Relaxed structures from a DFT study of gaseous TaOI; name: iodooxotantalum

They can include metastable forms and fragments. An ion may have rearranged or come apart. Learned potentials proposed many of the starting structures.

The neutral form of TaOI (1 I, 1 O and 1 Ta atoms, triplet), relaxed in ωB97X-D3(BJ):
3
pbc="F F F"
Ta -0.203 0.749 -0.207
O -0.755 0.648 1.396
I 0.958 -1.397 -1.189

The cation of TaOI (1 I, 1 O and 1 Ta atoms, charge +1, doublet), relaxed in ωB97X-D3(BJ):
3
pbc="F F F"
Ta -0.133 0.791 -0.352
O -0.707 0.687 1.21
I 0.84 -1.477 -0.858

The anion of TaOI (1 I, 1 O and 1 Ta atoms, charge -1, doublet), relaxed in ωB97X-D3(BJ):
3
pbc="F F F"
Ta -0.142 0.685 -0.236
O -0.848 0.984 1.311
I 0.99 -1.67 -1.075
